Relaxed surfaces of SrSeO3 (Pnma)

Miller indices refer to the conventional cell with roughly a = 12.4 Å, b = 5.4 Å, c = 4.4 Å. A slab's termination, or an adsorbate's site, needn't be the most stable one. Unless it was free, the lattice is the bulk crystal's, which may come from another functional.

A (100) slab (12 O, 4 Se and 4 Sr atoms), relaxed in r2SCAN+rVV10:
20
Lattice="4.4486 0 0 0 5.4369 0 0 0 26.4095" pbc="T T F"
O 0.422 1.359 7.897
Se 2.106 1.359 7.922
O 2.386 0.035 8.98
O 2.386 2.684 8.98
Sr 0.124 4.078 8.958
O 0.155 2.772 11.185
O 0.155 5.383 11.185
Sr 2.357 1.359 11.285
Se 4.436 4.078 12.269
O 2.763 4.078 12.541
O 1.686 1.359 13.869
Se 0.013 1.359 14.14
Sr 2.091 4.078 15.124
O 4.294 0.054 15.224
O 4.294 2.665 15.224
O 2.062 2.753 17.43
O 2.062 5.402 17.43
Sr 4.325 1.359 17.452
Se 2.342 4.078 18.487
O 4.027 4.078 18.512

A (011) slab (48 O, 16 Se and 16 Sr atoms), relaxed in r2SCAN+rVV10:
80
Lattice="7.025 0 0 0 12.3915 0 0 0 29.3787" pbc="T T F"
O 2.896 2.214 7.759
O 6.409 3.982 7.759
Se 3.819 0.997 8.495
Se 0.307 5.198 8.495
Sr 0.538 1.855 8.746
Sr 4.051 4.341 8.746
O 3.643 6.843 9.172
O 0.131 11.745 9.172
O 4.998 1.932 9.312
O 1.486 4.264 9.312
O 1.337 8.271 9.616
O 4.849 10.316 9.616
O 2.798 0.58 9.796
O 6.31 5.616 9.796
Se 2.435 7.185 10.313
Se 5.948 11.402 10.313
Sr 5.813 8.07 10.497
Sr 2.3 10.517 10.497
O 0.182 2.101 11.182
O 3.694 4.095 11.182
O 3.31 8.253 11.34
O 6.823 10.334 11.34
Sr 4.703 1.807 12.003
Sr 1.191 4.388 12.003
Se 1.075 0.977 12.112
Se 4.588 5.219 12.112
O 0.698 6.877 12.563
O 4.21 11.71 12.563
O 2.211 2.016 12.822
O 5.723 4.179 12.822
O 5.513 8.2 13.112
O 2.001 10.388 13.112
O 7.016 0.688 13.382
O 3.503 5.507 13.382
Se 6.643 7.158 13.844
Se 3.13 11.429 13.844
Sr 3.009 8.054 13.887
Sr 6.521 10.533 13.887
O 4.397 2.061 14.588
O 0.885 4.134 14.588
O 0.506 8.257 14.791
O 4.018 10.33 14.791
Se 5.285 0.963 15.535
Sr 1.895 1.858 15.492
Sr 5.407 4.338 15.492
Se 1.773 5.233 15.535
O 4.912 6.884 15.997
O 1.4 11.703 15.997
O 6.415 2.004 16.267
O 2.903 4.192 16.267
O 2.693 8.212 16.557
O 6.205 10.375 16.557
O 4.206 0.682 16.816
O 0.693 5.514 16.816
Se 3.828 7.172 17.267
Se 0.316 11.415 17.267
Sr 0.2 8.003 17.375
Sr 3.712 10.584 17.375
O 1.593 2.058 18.038
O 5.105 4.138 18.038
O 4.722 8.297 18.197
O 1.209 10.291 18.197
Sr 6.115 1.874 18.881
Sr 2.603 4.322 18.881
Se 2.468 0.989 19.065
Se 5.981 5.206 19.065
O 2.106 6.775 19.583
O 5.618 11.812 19.583
O 3.567 2.076 19.763
O 0.054 4.12 19.763
O 6.93 8.128 20.066
O 3.418 10.459 20.066
O 1.26 0.647 20.207
O 4.773 5.549 20.207
Sr 4.365 8.051 20.633
Sr 0.852 10.536 20.633
Se 1.084 7.193 20.884
Se 4.597 11.394 20.884
O 2.007 8.41 21.62
O 5.519 10.177 21.62

A (111) slab (48 O, 16 Se and 16 Sr atoms), relaxed in r2SCAN+rVV10:
80
Lattice="7.025 0 0 2.8171 12.8609 0 0 0 29.131" pbc="T T F"
O 2.392 9.501 7.816
O 5.706 3.992 8.472
O 6.894 10.282 8.584
Se 8.139 9.141 8.828
Se 6.612 2.61 8.86
O 2.219 5.645 8.953
O 2.917 0.887 9.112
O 3.402 12.338 9.214
Sr 3.357 3.363 9.335
Sr 4.356 10.003 9.37
O 0.776 3.284 9.896
O 5.581 1.889 10.01
Sr 6.865 5.737 9.96
Se 3.103 6.607 10.021
Sr 7.891 12.188 10.021
Se 1.722 0.302 10.159
O 8.831 9.786 10.285
O 4.283 5.506 10.58
O 5.398 11.831 10.83
O 6.21 8.057 10.88
O 2.045 6.662 11.357
O 2.992 2.967 11.766
O 4.101 9.268 11.877
O 6.518 4.902 12.28
Se 5.208 8.033 12.25
Se 3.894 1.642 12.362
O 2.827 12.796 12.366
Sr 7.518 2.473 12.477
O 7.626 11.389 12.522
Sr 8.638 8.917 12.593
Sr 4.017 4.912 13.208
O 5.022 2.469 13.329
Sr 5.131 11.282 13.298
O 6.159 8.815 13.433
O 2.82 1.02 13.512
Se 7.414 5.722 13.484
Se 8.765 12.17 13.511
O 1.52 4.531 13.899
O 2.621 10.841 14.106
O 3.526 7.203 14.354
O 6.316 5.658 14.777
O 7.221 2.02 15.025
O 8.322 8.33 15.232
Se 1.077 0.691 15.62
Se 2.428 7.139 15.647
O 7.022 11.841 15.619
O 3.683 4.046 15.698
Sr 4.711 1.579 15.833
O 4.82 10.392 15.802
Sr 5.825 7.949 15.923
Sr 1.204 3.943 16.538
O 2.216 1.472 16.609
Sr 2.324 10.388 16.654
O 7.015 0.065 16.765
Se 5.948 11.219 16.769
Se 4.634 4.828 16.881
O 3.324 7.959 16.851
O 5.741 3.593 17.254
O 6.85 9.894 17.365
O 7.797 6.199 17.774
O 4.444 1.03 18.301
O 3.632 4.804 18.251
O 5.559 7.355 18.551
O 1.011 3.075 18.846
Se 8.12 12.559 18.972
Sr 1.951 0.673 19.11
Se 6.739 6.254 19.11
O 4.261 10.972 19.121
Sr 2.977 7.124 19.171
O 9.066 9.577 19.235
Sr 5.486 2.858 19.761
Sr 6.485 9.498 19.796
O 6.44 0.523 19.917
O 6.925 11.974 20.019
O 7.623 7.216 20.178
Se 1.703 3.72 20.303
Se 3.23 10.251 20.271
O 2.948 2.579 20.547
O 4.136 8.869 20.659
O 7.45 3.36 21.315

A (100) slab (24 O, 8 Se and 8 Sr atoms), relaxed in r2SCAN+rVV10 with the first 24 atoms held:
40
Lattice="4.4486 0 0 0 5.4369 0 0 0 38.801" pbc="T T F"
Se 0.008 4.078 12.234
O 2.779 4.078 12.514
O 1.67 1.359 13.896
Se 4.441 1.359 14.175
Sr 2.076 4.078 15.056
O 4.276 0.048 15.245
O 4.276 2.671 15.245
O 2.051 2.766 17.36
O 2.051 5.389 17.36
Sr 4.301 1.359 17.549
Se 2.217 4.078 18.43
O 3.894 4.078 18.71
O 0.554 1.359 20.092
Se 2.232 1.359 20.371
Sr 0.148 4.078 21.252
O 2.397 0.048 21.441
O 2.397 2.671 21.441
O 0.173 2.766 23.556
O 0.173 5.389 23.556
Sr 2.372 1.359 23.745
Se 0.008 4.078 24.626
O 2.779 4.078 24.905
O 1.67 1.359 26.287
Se 4.441 1.359 26.567
O 0.443 1.359 7.874
Se 2.128 1.359 7.907
Sr 0.144 4.078 8.931
O 2.405 0.035 8.964
O 2.405 2.683 8.964
O 0.172 2.77 11.157
O 0.172 5.386 11.157
Sr 2.37 1.359 11.284
Sr 2.078 4.078 27.517
O 4.277 0.051 27.644
O 4.277 2.667 27.644
O 2.044 2.754 29.837
O 2.044 5.402 29.837
Sr 4.305 1.359 29.87
Se 2.32 4.078 30.894
O 4.005 4.078 30.927
